Relaxed surfaces of HfPt4 (I4/m)

Miller indices refer to the conventional cell with roughly a = 6.3 Å, c = 4.0 Å. A slab's termination, or an adsorbate's site, needn't be the most stable one. Unless it was free, the lattice is the bulk crystal's, which may come from another functional.

A (121) slab (4 Hf and 16 Pt atoms), relaxed in r2SCAN:
20
Lattice="4.9108 0 0 2.4591 7.0902 0 0 0 21.9703" pbc="T T F"
Pt 1.582 2.872 7.45
Pt 4.093 4.273 7.504
Pt 6.54 5.628 7.549
Pt 1.62 -0.001 7.609
Hf 4.098 1.442 7.633
Pt 0.836 1.423 9.837
Pt 3.277 2.835 9.804
Hf 5.725 4.257 9.774
Pt 3.304 0.038 9.881
Pt 3.276 5.69 9.863
Pt 4.894 2.829 12.133
Pt 2.426 4.214 12.089
Pt 4.913 5.653 12.107
Pt 2.454 1.417 12.166
Hf 2.465 7.085 12.196
Hf 1.633 2.81 14.337
Pt 4.111 4.253 14.361
Pt 6.56 5.715 14.421
Pt 4.149 1.38 14.52
Pt 4.096 7.07 14.467

A (121) slab with H added as an adsorbate (1 H, 8 Hf and 32 Pt atoms), relaxed in r2SCAN with the first 20 atoms held:
41
Lattice="2.4591 7.0902 0 -9.8215 0 0 0 0 21.9703" pbc="T T F"
Pt -8.24 2.872 6.2
Pt -3.329 2.872 6.2
Pt -5.728 4.273 6.254
Pt -0.818 4.273 6.254
Pt -3.281 5.628 6.299
Pt 1.63 5.628 6.299
Pt -8.202 -0.001 6.359
Pt -3.291 -0.001 6.359
Hf -5.724 1.442 6.383
Hf -0.813 1.442 6.383
Hf -4.097 4.257 8.524
Hf 0.814 4.257 8.524
Pt -6.517 0.038 8.631
Pt -1.607 0.038 8.631
Pt -8.985 1.423 8.587
Pt -4.074 1.423 8.587
Pt -6.545 2.835 8.554
Pt -1.634 2.835 8.554
Pt -6.545 5.69 8.613
Pt -1.634 5.69 8.613
Pt -7.395 4.208 10.829
Pt -2.495 4.211 10.831
Pt -7.371 1.414 10.919
Pt -2.44 1.416 10.942
Pt -4.93 2.822 10.874
Pt -0.018 2.824 10.885
Pt -0.005 5.649 10.856
Pt -4.923 5.665 10.873
Hf -2.447 7.08 10.941
Hf -7.35 7.073 10.951
Hf -8.166 2.836 13.069
Hf -3.301 2.813 13.095
Pt -5.713 4.239 13.115
Pt -0.835 4.252 13.105
Pt 1.618 5.659 13.15
Pt -3.27 5.708 13.169
Pt -0.833 7.064 13.202
Pt -5.685 1.375 13.274
Pt -0.787 1.378 13.273
Pt -5.692 7.028 13.273
H -9.219 0.956 14.267

A (121) slab with H added as an adsorbate (1 H, 8 Hf and 32 Pt atoms), relaxed in r2SCAN with the first 20 atoms held:
41
Lattice="2.4591 7.0902 0 -9.8215 0 0 0 0 21.9703" pbc="T T F"
Pt -8.24 2.872 6.2
Pt -3.329 2.872 6.2
Pt -5.728 4.273 6.254
Pt -0.818 4.273 6.254
Pt -3.281 5.628 6.299
Pt 1.63 5.628 6.299
Pt -8.202 -0.001 6.359
Pt -3.291 -0.001 6.359
Hf -5.724 1.442 6.383
Hf -0.813 1.442 6.383
Hf -4.097 4.257 8.524
Hf 0.814 4.257 8.524
Pt -6.517 0.038 8.631
Pt -1.607 0.038 8.631
Pt -8.985 1.423 8.587
Pt -4.074 1.423 8.587
Pt -6.545 2.835 8.554
Pt -1.634 2.835 8.554
Pt -6.545 5.69 8.613
Pt -1.634 5.69 8.613
Pt -2.489 4.23 10.836
Hf -9.811 0.01 10.938
Hf -4.898 0.006 10.946
Pt -7.357 1.42 10.919
Pt -2.464 1.432 10.908
Pt -0.012 2.844 10.881
Pt -4.918 2.855 10.87
Pt -7.38 4.215 10.863
Pt -4.932 5.655 10.88
Pt 0.013 5.66 10.859
Hf -8.205 2.834 13.093
Hf -3.27 2.831 13.08
Pt -0.805 4.277 13.113
Pt -8.168 0.032 13.196
Pt -3.266 0.002 13.22
Pt -5.647 1.396 13.248
Pt -5.758 4.271 13.191
Pt -3.254 5.73 13.153
Pt 1.614 5.757 13.156
Pt -0.776 1.416 13.263
H -5.901 4.054 14.737

A (121) slab with H added as an adsorbate (1 H, 8 Hf and 32 Pt atoms), relaxed in r2SCAN with the first 20 atoms held:
41
Lattice="2.4591 7.0902 0 -9.8215 0 0 0 0 21.9703" pbc="T T F"
Pt -8.24 2.872 6.2
Pt -3.329 2.872 6.2
Pt -5.728 4.273 6.254
Pt -0.818 4.273 6.254
Pt -3.281 5.628 6.299
Pt 1.63 5.628 6.299
Pt -8.202 -0.001 6.359
Pt -3.291 -0.001 6.359
Hf -5.724 1.442 6.383
Hf -0.813 1.442 6.383
Hf -4.097 4.257 8.524
Hf 0.814 4.257 8.524
Pt -6.517 0.038 8.631
Pt -1.607 0.038 8.631
Pt -8.985 1.423 8.587
Pt -4.074 1.423 8.587
Pt -6.545 2.835 8.554
Pt -1.634 2.835 8.554
Pt -6.545 5.69 8.613
Pt -1.634 5.69 8.613
Pt -7.392 4.208 10.833
Pt -2.485 4.212 10.845
Pt -7.367 1.412 10.912
Pt -2.461 1.412 10.924
Pt -4.925 2.821 10.881
Pt -0.021 2.823 10.874
Pt -4.902 5.651 10.863
Pt -0.001 5.653 10.865
Hf -7.355 7.077 10.938
Hf -2.441 7.078 10.952
Hf -8.194 2.804 13.085
Hf -3.278 2.813 13.088
Pt -0.767 4.197 13.104
Pt -5.7 4.269 13.107
Pt -3.282 5.712 13.21
Pt 1.663 5.692 13.161
Pt -5.739 7.081 13.211
Pt -0.783 1.338 13.263
Pt -5.7 1.426 13.252
Pt -0.802 7.081 13.254
H -1.995 6.288 14.275

A (121) slab with S added as an adsorbate (8 Hf, 32 Pt and 1 S atoms), relaxed in r2SCAN with the first 20 atoms held:
41
Lattice="2.4591 7.0902 0 -9.8215 0 0 0 0 21.9703" pbc="T T F"
Pt -8.24 2.872 6.2
Pt -3.329 2.872 6.2
Pt -5.728 4.273 6.254
Pt -0.818 4.273 6.254
Pt -3.281 5.628 6.299
Pt 1.63 5.628 6.299
Pt -8.202 -0.001 6.359
Pt -3.291 -0.001 6.359
Hf -5.724 1.442 6.383
Hf -0.813 1.442 6.383
Hf -4.097 4.257 8.524
Hf 0.814 4.257 8.524
Pt -6.517 0.038 8.631
Pt -1.607 0.038 8.631
Pt -8.985 1.423 8.587
Pt -4.074 1.423 8.587
Pt -6.545 2.835 8.554
Pt -1.634 2.835 8.554
Pt -6.545 5.69 8.613
Pt -1.634 5.69 8.613
Pt -2.486 4.213 10.827
Pt -7.387 1.404 10.933
Pt -2.463 1.42 10.9
Pt -4.93 2.844 10.889
Pt -0.016 2.846 10.881
Pt -7.394 4.217 10.861
Pt -4.924 5.633 10.875
Pt 0.02 5.68 10.874
Hf -7.359 7.089 10.94
Hf -2.457 7.084 10.922
Hf -8.219 2.808 13.093
Hf -3.278 2.811 13.092
Pt -0.826 4.269 13.112
Pt -3.233 5.691 13.147
Pt -5.66 1.333 13.239
Pt -0.803 1.423 13.23
Pt -5.666 4.126 13.186
Pt 1.515 5.734 13.231
Pt -0.85 7.08 13.201
Pt -8.124 0.07 13.26
S -6.538 5.595 14.73

A (121) slab with S added as an adsorbate (8 Hf, 32 Pt and 1 S atoms), relaxed in r2SCAN with the first 20 atoms held:
41
Lattice="2.4591 7.0902 0 -9.8215 0 0 0 0 21.9703" pbc="T T F"
Pt -8.24 2.872 6.2
Pt -3.329 2.872 6.2
Pt -5.728 4.273 6.254
Pt -0.818 4.273 6.254
Pt -3.281 5.628 6.299
Pt 1.63 5.628 6.299
Pt -8.202 -0.001 6.359
Pt -3.291 -0.001 6.359
Hf -5.724 1.442 6.383
Hf -0.813 1.442 6.383
Hf -4.097 4.257 8.524
Hf 0.814 4.257 8.524
Pt -6.517 0.038 8.631
Pt -1.607 0.038 8.631
Pt -8.985 1.423 8.587
Pt -4.074 1.423 8.587
Pt -6.545 2.835 8.554
Pt -1.634 2.835 8.554
Pt -6.545 5.69 8.613
Pt -1.634 5.69 8.613
Pt -7.39 4.22 10.797
Pt -2.498 4.214 10.828
Pt -0.003 5.644 10.845
Pt -7.389 1.433 10.937
Pt -4.934 2.827 10.861
Pt 0.001 2.824 10.896
Pt -4.935 5.7 10.895
Hf -7.349 7.078 10.943
Hf -2.451 7.086 10.931
Pt -2.419 1.409 10.957
Hf -3.319 2.8 13.094
Pt -5.718 4.215 13.094
Pt -0.827 4.263 13.087
Pt 1.619 5.665 13.134
Hf -8.158 2.841 13.155
Pt -3.264 5.679 13.165
Pt -0.854 7.024 13.185
Pt -5.665 1.359 13.259
Pt -0.928 1.419 13.301
Pt -5.674 6.945 13.325
S -9.067 1.308 14.9

A (121) slab with S added as an adsorbate (8 Hf, 32 Pt and 1 S atoms), relaxed in r2SCAN with the first 20 atoms held:
41
Lattice="2.4591 7.0902 0 -9.8215 0 0 0 0 21.9703" pbc="T T F"
Pt -8.24 2.872 6.2
Pt -3.329 2.872 6.2
Pt -5.728 4.273 6.254
Pt -0.818 4.273 6.254
Pt -3.281 5.628 6.299
Pt 1.63 5.628 6.299
Pt -8.202 -0.001 6.359
Pt -3.291 -0.001 6.359
Hf -5.724 1.442 6.383
Hf -0.813 1.442 6.383
Hf -4.097 4.257 8.524
Hf 0.814 4.257 8.524
Pt -6.517 0.038 8.631
Pt -1.607 0.038 8.631
Pt -8.985 1.423 8.587
Pt -4.074 1.423 8.587
Pt -6.545 2.835 8.554
Pt -1.634 2.835 8.554
Pt -6.545 5.69 8.613
Pt -1.634 5.69 8.613
Pt -2.48 4.235 10.821
Hf -4.902 0.02 10.922
Pt -7.361 1.425 10.918
Pt -2.453 1.432 10.899
Pt -4.906 2.858 10.851
Pt -0.013 2.853 10.87
Pt -7.39 4.22 10.876
Pt -4.92 5.646 10.871
Pt 0.017 5.681 10.873
Hf -9.81 0 10.966
Hf -3.272 2.823 13.087
Pt -0.857 4.271 13.094
Pt -3.23 5.755 13.133
Pt -8.173 0.03 13.193
Pt -3.28 0.017 13.207
Pt -5.664 1.389 13.23
Pt -0.79 1.399 13.246
Hf -8.248 2.786 13.174
Pt -5.575 4.25 13.168
Pt 1.507 5.75 13.266
S -7.197 4.357 14.82

A (121) slab (8 Hf and 32 Pt atoms), relaxed in HSE06+D4 with the first 20 atoms held:
40
Lattice="2.4591 7.0902 0 -9.8215 0 0 0 0 21.9703" pbc="T T F"
Pt -8.24 2.872 6.2
Pt -3.329 2.872 6.2
Pt -5.728 4.273 6.254
Pt -0.818 4.273 6.254
Pt -3.281 5.628 6.299
Pt 1.63 5.628 6.299
Pt -8.202 -0.001 6.359
Pt -3.291 -0.001 6.359
Hf -5.724 1.442 6.383
Hf -0.813 1.442 6.383
Hf -4.097 4.257 8.524
Hf 0.814 4.257 8.524
Pt -6.517 0.038 8.631
Pt -1.607 0.038 8.631
Pt -8.985 1.423 8.587
Pt -4.074 1.423 8.587
Pt -6.545 2.835 8.554
Pt -1.634 2.835 8.554
Pt -6.545 5.69 8.613
Pt -1.634 5.69 8.613
Pt -4.93 2.824 10.848
Pt -0.019 2.824 10.848
Pt -7.414 4.219 10.805
Pt -2.503 4.219 10.805
Pt -4.917 5.649 10.828
Pt -0.006 5.649 10.828
Pt -7.367 1.426 10.888
Pt -2.456 1.426 10.888
Hf -7.357 7.086 10.895
Hf -2.446 7.086 10.895
Hf -8.194 2.815 13.026
Hf -3.284 2.815 13.026
Pt -5.721 4.255 13.048
Pt -0.81 4.255 13.048
Pt -3.271 5.726 13.106
Pt 1.64 5.726 13.106
Pt -5.685 1.386 13.204
Pt -0.774 1.386 13.204
Pt -5.737 7.078 13.154
Pt -0.826 7.078 13.154

A (121) slab with H added as an adsorbate (1 H, 8 Hf and 32 Pt atoms), relaxed in HSE06+D4 with the first 20 atoms held:
41
Lattice="2.4591 7.0902 0 -9.8215 0 0 0 0 21.9703" pbc="T T F"
Pt -8.24 2.872 6.2
Pt -3.329 2.872 6.2
Pt -5.728 4.273 6.254
Pt -0.818 4.273 6.254
Pt -3.281 5.628 6.299
Pt 1.63 5.628 6.299
Pt -8.202 -0.001 6.359
Pt -3.291 -0.001 6.359
Hf -5.724 1.442 6.383
Hf -0.813 1.442 6.383
Hf -4.097 4.257 8.524
Hf 0.814 4.257 8.524
Pt -6.517 0.038 8.631
Pt -1.607 0.038 8.631
Pt -8.985 1.423 8.587
Pt -4.074 1.423 8.587
Pt -6.545 2.835 8.554
Pt -1.634 2.835 8.554
Pt -6.545 5.69 8.613
Pt -1.634 5.69 8.613
Pt -4.938 2.82 10.837
Pt -7.412 4.208 10.791
Pt -2.517 4.213 10.791
Pt -0.018 5.644 10.829
Pt -4.941 5.664 10.843
Pt -7.377 1.422 10.882
Pt -2.452 1.424 10.904
Pt -0.026 2.82 10.851
Hf -7.359 7.074 10.907
Hf -2.458 7.08 10.892
Hf -8.18 2.843 13.006
Hf -3.318 2.811 13.03
Pt -0.857 4.254 13.038
Pt -5.725 4.237 13.055
Pt -3.289 5.712 13.094
Pt 1.606 5.661 13.087
Pt -0.86 7.083 13.132
Pt -5.713 1.377 13.208
Pt -0.804 1.384 13.202
Pt -5.716 7.042 13.206
H -9.252 0.928 14.198

A (121) slab with S added as an adsorbate (8 Hf, 32 Pt and 1 S atoms), relaxed in HSE06+D4 with the first 20 atoms held:
41
Lattice="2.4591 7.0902 0 -9.8215 0 0 0 0 21.9703" pbc="T T F"
Pt -8.24 2.872 6.2
Pt -3.329 2.872 6.2
Pt -5.728 4.273 6.254
Pt -0.818 4.273 6.254
Pt -3.281 5.628 6.299
Pt 1.63 5.628 6.299
Pt -8.202 -0.001 6.359
Pt -3.291 -0.001 6.359
Hf -5.724 1.442 6.383
Hf -0.813 1.442 6.383
Hf -4.097 4.257 8.524
Hf 0.814 4.257 8.524
Pt -6.517 0.038 8.631
Pt -1.607 0.038 8.631
Pt -8.985 1.423 8.587
Pt -4.074 1.423 8.587
Pt -6.545 2.835 8.554
Pt -1.634 2.835 8.554
Pt -6.545 5.69 8.613
Pt -1.634 5.69 8.613
Pt -7.416 4.222 10.812
Pt -2.5 4.208 10.793
Pt -4.928 5.628 10.84
Pt 0.004 5.684 10.839
Hf -0.005 0.002 10.89
Pt -7.397 1.417 10.892
Pt -2.472 1.419 10.877
Pt -4.938 2.843 10.851
Pt -0.024 2.847 10.85
Hf -2.464 7.082 10.879
Hf -8.231 2.795 13.036
Hf -3.299 2.818 13.029
Pt -5.706 4.136 13.109
Pt -0.831 4.28 13.054
Pt -3.255 5.678 13.086
Pt 1.509 5.737 13.148
Pt -0.869 7.08 13.139
Pt -8.144 0.06 13.182
Pt -5.676 1.335 13.154
Pt -0.815 1.419 13.176
S -6.562 5.6 14.638
